Relaxed structures from a DFT study of Au on Mo's site at the 1/2⟨111⟩ edge dislocation in Mo (Im-3m)

They can include metastable forms and reference structures, such as a clean host or a free molecule. Learned potentials proposed many of the starting structures, and made any amorphous part.

The defect in the dipole's cell (AuMo608), relaxed in PBEsol with the first 428 atoms held:
609
Lattice="39.4671 0 0 0.48 30.9928 -2.5555 0 0 7.6665" pbc="T T T"
Mo 0.737 15.525 -1.279
Mo 19.166 15.548 -1.276
Mo 3.352 15.666 -1.283
Mo 16.553 15.688 -1.271
Mo 5.978 15.79 -1.285
Mo 13.926 15.808 -1.269
Mo 8.623 15.868 -1.281
Mo 11.278 15.875 -1.274
Mo 3.249 20.169 -1.292
Mo 16.651 20.191 -1.264
Mo 5.921 20.255 -1.288
Mo 8.605 20.305 -1.281
Mo 11.294 20.31 -1.274
Mo 13.979 20.27 -1.267
Mo 19.516 24.539 -1.283
Mo 39.84 24.508 -1.276
Mo 3.116 24.606 -1.279
Mo 16.776 24.633 -1.279
Mo 5.853 24.684 -1.278
Mo 8.585 24.732 -1.278
Mo 11.314 24.739 -1.277
Mo 14.043 24.704 -1.277
Mo 22.545 28.731 -1.287
Mo 36.798 28.696 -1.271
Mo 39.632 28.833 -1.274
Mo 19.711 28.874 -1.284
Mo 2.982 28.958 -1.275
Mo 16.897 29.002 -1.282
Mo 5.782 29.067 -1.276
Mo 8.563 29.141 -1.276
Mo 14.105 29.103 -1.283
Mo 11.332 29.156 -1.281
Mo 7.921 9.15 -0.061
Mo 0.536 0.027 -0.001
Mo 17.433 0.123 -0.001
Mo 3.369 0.162 -0.002
Mo 6.193 0.287 -0.003
Mo 14.602 0.259 -0.001
Mo 8.998 0.365 -0.001
Mo 11.792 0.355 -0.001
Mo 26 4.092 0.002
Mo 28.751 4.053 -0.001
Mo 31.499 4.063 -0.003
Mo 34.255 4.121 -0.004
Mo 23.237 4.174 0.003
Mo 37.024 4.211 -0.005
Mo 0.342 4.321 -0.009
Mo 20.457 4.281 0.006
Mo 3.151 4.448 -0.015
Mo 17.654 4.41 0.012
Mo 6.005 4.602 -0.018
Mo 14.806 4.567 0.015
Mo 11.882 4.737 0
Mo 8.942 4.756 -0.001
Mo 26.061 8.509 -0.007
Mo 28.769 8.474 -0.003
Mo 31.477 8.481 0.001
Mo 34.185 8.527 0.005
Mo 23.36 8.578 -0.009
Mo 36.887 8.604 0.007
Mo 20.668 8.673 -0.008
Mo 39.581 8.703 0.005
Mo 2.783 8.817 0
Mo 17.996 8.785 -0.003
Mo 15.368 8.926 0.015
Mo 5.402 8.957 -0.021
Mo 10.372 9.237 0.008
Mo 20.845 13.179 -0.012
Mo 39.395 13.207 0.009
Mo 2.541 13.349 0.006
Mo 18.233 13.32 -0.008
Mo 5.145 13.5 0.004
Mo 15.631 13.474 -0.004
Mo 7.76 13.626 0.002
Mo 13.021 13.609 -0.001
Mo 10.391 13.67 0
Mo 2.426 17.883 -0.013
Mo 18.353 17.864 0.012
Mo 5.066 17.995 -0.012
Mo 15.719 17.981 0.014
Mo 7.724 18.072 -0.007
Mo 10.396 18.096 0.002
Mo 13.065 18.064 0.01
Mo 2.286 22.367 -0.008
Mo 15.813 22.448 0.007
Mo 18.508 22.36 0.006
Mo 4.986 22.452 -0.007
Mo 7.693 22.509 -0.004
Mo 10.401 22.529 0.001
Mo 13.109 22.507 0.004
Mo 21.483 26.634 -0.013
Mo 38.8 26.642 0.008
Mo 2.124 26.756 0.004
Mo 18.688 26.756 -0.007
Mo 4.898 26.854 0.002
Mo 7.657 26.924 0.001
Mo 10.407 26.95 0
Mo 13.156 26.926 -0.003
Mo 15.914 26.857 -0.004
Mo 30.145 30.628 -0.002
Mo 27.348 30.669 -0.003
Mo 32.944 30.681 0
Mo 24.531 30.783 -0.001
Mo 35.763 30.797 -0.001
Mo 21.696 30.924 -0.001
Mo 38.594 30.931 -0.001
Mo 12.836 9.119 0.058
Mo 4.847 6.682 1.25
Mo 7.726 6.818 1.226
Mo 30.587 1.847 1.276
Mo 25.041 1.926 1.281
Mo 27.819 1.855 1.279
Mo 33.362 1.905 1.274
Mo 22.242 2.038 1.281
Mo 36.157 2.006 1.274
Mo 38.969 2.127 1.272
Mo 19.421 2.17 1.283
Mo 2.33 2.26 1.269
Mo 16.58 2.319 1.285
Mo 5.179 2.408 1.269
Mo 8.033 2.543 1.271
Mo 13.721 2.477 1.281
Mo 10.875 2.571 1.279
Mo 25.12 6.316 1.276
Mo 27.85 6.268 1.276
Mo 30.578 6.262 1.276
Mo 33.309 6.298 1.277
Mo 22.385 6.396 1.278
Mo 36.044 6.367 1.277
Mo 19.643 6.496 1.283
Mo 38.785 6.46 1.275
Mo 2.066 6.567 1.267
Mo 16.886 6.612 1.296
Mo 14.068 6.742 1.31
Mo 11.056 6.852 1.3
Mo 22.534 10.842 1.262
Mo 38.594 10.906 1.29
Mo 1.764 11.03 1.288
Mo 19.887 10.957 1.265
Mo 17.268 11.093 1.27
Mo 4.369 11.178 1.281
Mo 14.681 11.264 1.281
Mo 6.945 11.353 1.271
Mo 12.107 11.42 1.286
Mo 9.524 11.462 1.274
Mo 1.608 15.573 1.275
Mo 17.425 15.642 1.284
Mo 4.225 15.71 1.271
Mo 6.857 15.822 1.271
Mo 14.804 15.772 1.287
Mo 9.509 15.879 1.276
Mo 12.163 15.86 1.284
Mo 1.477 20.097 1.264
Mo 4.138 20.201 1.263
Mo 14.872 20.248 1.29
Mo 17.538 20.157 1.291
Mo 6.814 20.276 1.27
Mo 9.502 20.311 1.276
Mo 12.19 20.302 1.284
Mo 1.288 24.542 1.279
Mo 4.029 24.635 1.277
Mo 17.689 24.604 1.276
Mo 6.765 24.704 1.276
Mo 9.495 24.739 1.278
Mo 12.223 24.732 1.278
Mo 14.953 24.684 1.278
Mo 23.495 28.68 1.269
Mo 37.745 28.743 1.284
Mo 20.653 28.828 1.27
Mo 1.106 28.876 1.282
Mo 3.917 28.997 1.28
Mo 17.833 28.961 1.272
Mo 6.712 29.097 1.28
Mo 12.255 29.145 1.275
Mo 15.033 29.074 1.272
Mo 9.486 29.154 1.278
Mo 37.95 4.246 2.55
Mo 1.275 4.361 2.545
Mo 4.096 4.495 2.539
Mo 6.971 4.659 2.537
Mo 26.964 8.493 2.55
Mo 21.564 8.639 2.547
Mo 24.26 8.552 2.547
Mo 6.254 9.014 2.521
Mo 8.748 9.203 2.507
Mo 19.102 13.271 2.546
Mo 3.303 17.923 2.542
Mo 5.95 18.025 2.544
Mo 3.185 22.398 2.547
Mo 5.887 22.475 2.549
Mo 19.617 26.718 2.547
Mo 1.48 0.072 2.554
Mo 18.378 0.075 2.554
Mo 4.312 0.206 2.554
Mo 15.544 0.216 2.554
Mo 7.13 0.321 2.553
Mo 12.727 0.331 2.556
Mo 9.93 0.373 2.554
Mo 24.16 4.143 2.558
Mo 26.917 4.074 2.557
Mo 29.666 4.051 2.554
Mo 32.417 4.078 2.552
Mo 35.176 4.148 2.552
Mo 21.386 4.243 2.561
Mo 18.592 4.365 2.566
Mo 15.761 4.51 2.57
Mo 12.871 4.684 2.567
Mo 9.923 4.78 2.555
Mo 29.671 8.472 2.554
Mo 32.38 8.492 2.558
Mo 35.087 8.55 2.561
Mo 37.787 8.635 2.562
Mo 1.008 8.739 2.56
Mo 18.882 8.746 2.551
Mo 3.665 8.86 2.552
Mo 16.235 8.876 2.562
Mo 13.665 9.045 2.599
Mo 11.18 9.222 2.593
Mo 0.801 13.253 2.564
Mo 3.409 13.399 2.561
Mo 16.498 13.422 2.551
Mo 6.015 13.547 2.559
Mo 13.892 13.569 2.553
Mo 8.635 13.652 2.557
Mo 11.269 13.661 2.556
Mo 16.6 17.945 2.569
Mo 13.952 18.041 2.567
Mo 8.614 18.086 2.55
Mo 11.287 18.092 2.56
Mo 16.712 22.421 2.562
Mo 8.596 22.52 2.553
Mo 11.304 22.526 2.557
Mo 14.012 22.491 2.56
Mo 39.732 26.682 2.562
Mo 3.05 26.791 2.558
Mo 16.837 26.826 2.55
Mo 5.819 26.882 2.557
Mo 8.574 26.938 2.556
Mo 11.323 26.948 2.554
Mo 14.074 26.907 2.552
Mo 28.282 30.645 2.554
Mo 31.076 30.636 2.555
Mo 25.472 30.74 2.554
Mo 33.881 30.716 2.556
Mo 36.706 30.841 2.555
Mo 22.642 30.876 2.555
Mo 39.539 30.976 2.555
Mo 28.742 1.844 3.833
Mo 25.969 1.896 3.836
Mo 31.511 1.86 3.83
Mo 34.292 1.935 3.829
Mo 23.177 1.997 3.836
Mo 37.092 2.045 3.829
Mo 20.364 2.124 3.837
Mo 0.443 2.17 3.827
Mo 3.277 2.308 3.824
Mo 17.53 2.267 3.84
Mo 14.674 2.425 3.839
Mo 6.132 2.458 3.825
Mo 8.98 2.568 3.826
Mo 11.822 2.555 3.837
Mo 26.031 6.296 3.831
Mo 28.759 6.262 3.831
Mo 31.488 6.269 3.831
Mo 34.22 6.318 3.832
Mo 23.297 6.366 3.832
Mo 36.957 6.397 3.832
Mo 0.233 6.494 3.828
Mo 20.558 6.461 3.835
Mo 2.987 6.605 3.816
Mo 17.809 6.572 3.845
Mo 5.788 6.724 3.801
Mo 8.73 6.847 3.791
Mo 36.823 10.834 3.845
Mo 20.767 10.916 3.819
Mo 39.476 10.945 3.845
Mo 18.138 11.045 3.824
Mo 2.636 11.076 3.842
Mo 5.231 11.236 3.833
Mo 15.54 11.203 3.832
Mo 7.805 11.399 3.826
Mo 12.967 11.376 3.841
Mo 10.387 11.468 3.835
Mo 2.48 15.62 3.828
Mo 18.296 15.595 3.837
Mo 15.679 15.732 3.841
Mo 5.101 15.752 3.825
Mo 7.739 15.848 3.828
Mo 13.045 15.837 3.841
Mo 10.394 15.881 3.835
Mo 2.362 20.134 3.819
Mo 18.423 20.121 3.846
Mo 5.028 20.23 3.821
Mo 15.762 20.221 3.846
Mo 7.709 20.293 3.827
Mo 10.398 20.313 3.834
Mo 13.085 20.288 3.841
Mo 2.202 24.575 3.833
Mo 18.602 24.572 3.83
Mo 4.942 24.661 3.832
Mo 7.675 24.72 3.832
Mo 10.405 24.741 3.833
Mo 13.133 24.72 3.833
Mo 15.864 24.66 3.832
Mo 35.848 28.646 3.84
Mo 21.598 28.781 3.825
Mo 38.689 28.789 3.839
Mo 2.045 28.918 3.836
Mo 18.771 28.919 3.827
Mo 4.851 29.034 3.835
Mo 15.964 29.04 3.828
Mo 7.638 29.122 3.835
Mo 13.179 29.128 3.829
Mo 10.409 29.159 3.832
Mo 15.018 6.695 3.86
Mo 12.106 6.833 3.881
Mo 19.324 0.027 5.11
Mo 2.425 0.117 5.11
Mo 5.254 0.248 5.109
Mo 16.488 0.17 5.109
Mo 8.065 0.348 5.109
Mo 13.663 0.298 5.111
Mo 10.86 0.369 5.109
Mo 25.081 4.116 5.113
Mo 27.834 4.061 5.111
Mo 30.582 4.054 5.108
Mo 33.335 4.097 5.107
Mo 22.313 4.207 5.115
Mo 36.099 4.179 5.106
Mo 19.526 4.322 5.119
Mo 38.878 4.283 5.103
Mo 2.211 4.403 5.099
Mo 5.047 4.546 5.093
Mo 16.71 4.458 5.126
Mo 13.843 4.626 5.127
Mo 7.948 4.712 5.099
Mo 10.895 4.772 5.108
Mo 25.16 8.528 5.103
Mo 27.866 8.482 5.106
Mo 30.574 8.474 5.11
Mo 33.283 8.508 5.114
Mo 22.462 8.607 5.102
Mo 35.988 8.576 5.117
Mo 19.774 8.708 5.104
Mo 38.685 8.668 5.117
Mo 1.898 8.776 5.114
Mo 17.114 8.829 5.112
Mo 4.54 8.907 5.101
Mo 14.512 8.981 5.139
Mo 7.095 9.082 5.061
Mo 9.574 9.234 5.087
Mo 19.972 13.224 5.099
Mo 38.521 13.163 5.121
Mo 1.672 13.3 5.119
Mo 4.277 13.45 5.115
Mo 17.365 13.37 5.104
Mo 14.762 13.523 5.107
Mo 6.886 13.59 5.114
Mo 12.146 13.64 5.111
Mo 9.513 13.667 5.112
Mo 1.55 17.84 5.099
Mo 17.478 17.906 5.124
Mo 4.184 17.96 5.098
Mo 14.837 18.013 5.123
Mo 6.836 18.051 5.101
Mo 9.504 18.094 5.109
Mo 12.177 18.081 5.118
Mo 1.388 22.334 5.103
Mo 4.085 22.426 5.103
Mo 17.611 22.392 5.118
Mo 6.79 22.494 5.105
Mo 9.499 22.527 5.11
Mo 12.207 22.519 5.113
Mo 14.913 22.471 5.117
Mo 1.196 26.72 5.116
Mo 20.548 26.677 5.101
Mo 3.974 26.824 5.113
Mo 17.761 26.792 5.105
Mo 6.739 26.905 5.112
Mo 9.491 26.947 5.111
Mo 12.239 26.94 5.108
Mo 14.993 26.884 5.107
Mo 29.214 30.631 5.111
Mo 26.411 30.701 5.109
Mo 32.009 30.654 5.112
Mo 23.587 30.829 5.11
Mo 34.821 30.755 5.111
Mo 37.65 30.886 5.111
Mo 20.75 30.972 5.11
Mo 12.011 9.179 5.168
Mo 6.746 6.771 6.35
Mo 29.665 1.842 6.388
Mo 26.895 1.872 6.391
Mo 32.435 1.88 6.385
Mo 24.11 1.959 6.391
Mo 35.223 1.969 6.385
Mo 21.304 2.08 6.392
Mo 38.03 2.085 6.383
Mo 1.385 2.214 6.382
Mo 18.477 2.218 6.394
Mo 4.227 2.357 6.38
Mo 15.628 2.372 6.396
Mo 7.084 2.505 6.384
Mo 12.77 2.521 6.391
Mo 9.927 2.575 6.386
Mo 24.209 6.34 6.387
Mo 26.94 6.28 6.386
Mo 29.668 6.26 6.387
Mo 32.398 6.281 6.387
Mo 35.132 6.341 6.387
Mo 21.472 6.427 6.389
Mo 37.871 6.428 6.387
Mo 1.149 6.53 6.381
Mo 18.727 6.533 6.397
Mo 3.913 6.644 6.367
Mo 15.956 6.653 6.412
Mo 13.098 6.794 6.433
Mo 9.837 6.851 6.375
Mo 21.649 10.878 6.373
Mo 37.71 10.868 6.401
Mo 0.888 10.987 6.401
Mo 19.011 11 6.377
Mo 3.505 11.125 6.396
Mo 16.403 11.146 6.383
Mo 6.089 11.297 6.385
Mo 13.826 11.325 6.396
Mo 8.665 11.438 6.381
Mo 11.248 11.452 6.396
Au 29.687 19.498 -1.283
Mo 27.017 19.636 -1.312
Mo 24.508 19.798 -1.288
Mo 34.867 19.767 -1.269
Mo 37.445 19.928 -1.285
Mo 21.927 19.955 -1.273
Mo 0.595 20.057 -1.29
Mo 19.306 20.082 -1.267
Mo 27.966 24.164 -1.338
Mo 25.058 24.306 -1.312
Mo 22.264 24.428 -1.294
Mo 37.086 24.399 -1.261
Mo 28.251 28.446 -1.283
Mo 31.096 28.435 -1.274
Mo 33.944 28.544 -1.273
Mo 25.399 28.575 -1.285
Mo 32.357 19.607 -1.247
Mo 31.342 24.147 -1.229
Mo 34.282 24.278 -1.244
Mo 26.4 21.953 -0.057
Mo 28.786 12.909 -0.007
Mo 31.46 12.913 0.004
Mo 26.118 12.957 -0.014
Mo 34.124 12.975 0.01
Mo 23.472 13.055 -0.014
Mo 36.769 13.079 0.011
Mo 28.785 17.279 0.032
Mo 26.176 17.43 -0.005
Mo 31.421 17.38 -0.017
Mo 34.061 17.448 0.006
Mo 23.575 17.578 -0.003
Mo 36.665 17.602 -0.003
Mo 20.968 17.726 0.006
Mo 39.273 17.748 -0.008
Mo 28.868 21.839 -0.024
Mo 31.316 21.757 0.039
Mo 33.816 22.002 0.05
Mo 23.835 22.123 -0.017
Mo 36.409 22.143 0.007
Mo 21.187 22.255 0.001
Mo 39.066 22.265 -0.004
Mo 30.153 26.226 -0.004
Mo 27.201 26.319 -0.018
Mo 33.103 26.342 0.017
Mo 24.311 26.49 -0.017
Mo 35.977 26.508 0.015
Mo 27.991 19.584 1.194
Mo 26.006 24.255 1.238
Mo 27.881 10.698 1.271
Mo 30.569 10.688 1.277
Mo 33.258 10.725 1.285
Mo 25.199 10.751 1.263
Mo 35.935 10.801 1.29
Mo 27.903 15.121 1.28
Mo 30.568 15.12 1.281
Mo 25.27 15.23 1.265
Mo 33.208 15.189 1.279
Mo 35.848 15.289 1.288
Mo 22.646 15.356 1.269
Mo 38.464 15.429 1.281
Mo 20.036 15.499 1.276
Mo 30.575 19.542 1.338
Mo 33.131 19.646 1.31
Mo 25.395 19.735 1.271
Mo 35.703 19.825 1.278
Mo 22.802 19.905 1.278
Mo 20.183 20.042 1.288
Mo 38.312 19.973 1.27
Mo 29.009 24.18 1.272
Mo 32.335 24.171 1.326
Mo 35.227 24.324 1.31
Mo 23.187 24.39 1.254
Mo 38.007 24.437 1.288
Mo 20.429 24.504 1.27
Mo 29.198 28.432 1.274
Mo 26.352 28.524 1.271
Mo 32.043 28.459 1.281
Mo 34.895 28.593 1.285
Mo 27.004 12.932 2.545
Mo 24.353 13.02 2.542
Mo 21.718 13.135 2.542
Mo 0.677 17.795 2.545
Mo 29.703 21.78 2.54
Mo 27.238 21.883 2.489
Mo 24.703 22.076 2.529
Mo 0.491 22.3 2.549
Mo 25.27 26.432 2.538
Mo 22.419 26.59 2.54
Mo 29.676 12.9 2.553
Mo 32.35 12.925 2.561
Mo 35.007 13.008 2.565
Mo 37.647 13.119 2.567
Mo 29.682 17.323 2.555
Mo 27.053 17.394 2.551
Mo 32.314 17.376 2.557
Mo 24.442 17.524 2.552
Mo 34.928 17.5 2.556
Mo 21.839 17.678 2.559
Mo 37.532 17.653 2.551
Mo 19.227 17.819 2.565
Mo 32.151 21.848 2.62
Mo 34.672 22.046 2.583
Mo 22.076 22.215 2.552
Mo 37.29 22.187 2.558
Mo 19.405 22.327 2.56
Mo 28.185 26.276 2.556
Mo 31.135 26.253 2.55
Mo 34.064 26.397 2.572
Mo 36.924 26.556 2.569
Mo 26.092 10.73 3.821
Mo 28.779 10.689 3.829
Mo 31.468 10.695 3.835
Mo 34.153 10.745 3.843
Mo 23.421 10.809 3.818
Mo 28.79 15.124 3.825
Mo 31.456 15.113 3.826
Mo 26.153 15.204 3.829
Mo 34.094 15.213 3.842
Mo 23.518 15.308 3.821
Mo 36.721 15.335 3.84
Mo 20.906 15.451 3.829
Mo 39.335 15.476 3.834
Mo 28.799 19.56 3.767
Mo 26.245 19.674 3.798
Mo 33.982 19.703 3.839
Mo 23.67 19.855 3.83
Mo 36.57 19.877 3.831
Mo 21.059 19.999 3.838
Mo 39.186 20.016 3.821
Mo 26.986 24.2 3.787
Mo 30.225 24.177 3.825
Mo 24.115 24.35 3.801
Mo 21.345 24.466 3.822
Mo 38.925 24.474 3.84
Mo 30.149 28.429 3.834
Mo 27.303 28.48 3.829
Mo 32.991 28.498 3.838
Mo 24.446 28.627 3.824
Mo 31.383 19.566 3.912
Mo 33.324 24.224 3.877
Mo 36.161 24.362 3.856
Mo 27.894 12.918 5.102
Mo 30.567 12.907 5.112
Mo 33.237 12.947 5.12
Mo 25.234 12.987 5.097
Mo 35.889 13.041 5.121
Mo 22.594 13.094 5.097
Mo 30.58 17.271 5.076
Mo 27.945 17.396 5.125
Mo 33.192 17.408 5.112
Mo 25.309 17.472 5.103
Mo 22.706 17.628 5.112
Mo 35.796 17.552 5.111
Mo 38.403 17.701 5.103
Mo 20.098 17.773 5.118
Mo 28.07 21.791 5.056
Mo 30.527 21.83 5.119
Mo 25.562 22.034 5.065
Mo 35.536 22.094 5.128
Mo 22.958 22.171 5.103
Mo 38.178 22.228 5.108
Mo 20.298 22.292 5.113
Mo 29.178 26.235 5.115
Mo 32.126 26.289 5.123
Mo 26.228 26.375 5.093
Mo 23.364 26.541 5.094
Mo 35.027 26.456 5.126
Mo 37.864 26.6 5.122
Mo 32.988 21.913 5.172
Mo 26.986 10.712 6.379
Mo 29.674 10.687 6.386
Mo 32.363 10.708 6.393
Mo 24.31 10.779 6.373
Mo 35.044 10.772 6.4
Mo 29.679 15.109 6.386
Mo 32.335 15.149 6.398
Mo 27.026 15.162 6.375
Mo 34.972 15.249 6.398
Mo 24.392 15.267 6.377
Mo 21.776 15.403 6.382
Mo 37.593 15.382 6.394
